Relaxed structures: Nb2SnTe6

In Nb2SnTe6, every Te atom was replaced by S or Se. Each began in the structure of Nb2SnTe6, and the atoms and the lattice relaxed within its symmetry.

Nb2SnS6 (C2/m), relaxed in r2SCAN+rVV10:
{"group": "C2/m", "cell": {"a": 15.819, "b": 3.474, "c": 7.22, "beta": 104.78}, "sites": [["Nb", "4i", 0.1761, 0.5, 0.3578], ["S", "4i", 0.01, 0.5, 0.2616], ["S", "4i", 0.1644, 0, 0.5917], ["S", "4i", 0.169, 0, 0.1035], ["Sn", "2a", 0, 0, 0]]}

Nb2SnS6 (C2/m), relaxed in rVV10:
{"group": "C2/m", "cell": {"a": 15.962, "b": 3.52, "c": 7.205, "beta": 103.65}, "sites": [["Nb", "4i", 0.1759, 0.5, 0.3576], ["S", "4i", 0.0114, 0.5, 0.27], ["S", "4i", 0.1646, 0, 0.596], ["S", "4i", 0.1705, 0, 0.102], ["Sn", "2a", 0, 0, 0]]}

Nb2SnSe6 (C2/m), relaxed in rVV10:
{"group": "C2/m", "cell": {"a": 16.75, "b": 3.616, "c": 7.594, "beta": 104.14}, "sites": [["Nb", "4i", 0.1787, 0.5, 0.365], ["Se", "4i", 0.0128, 0.5, 0.2805], ["Se", "4i", 0.1621, 0, 0.6045], ["Se", "4i", 0.172, 0, 0.1019], ["Sn", "2a", 0, 0, 0]]}
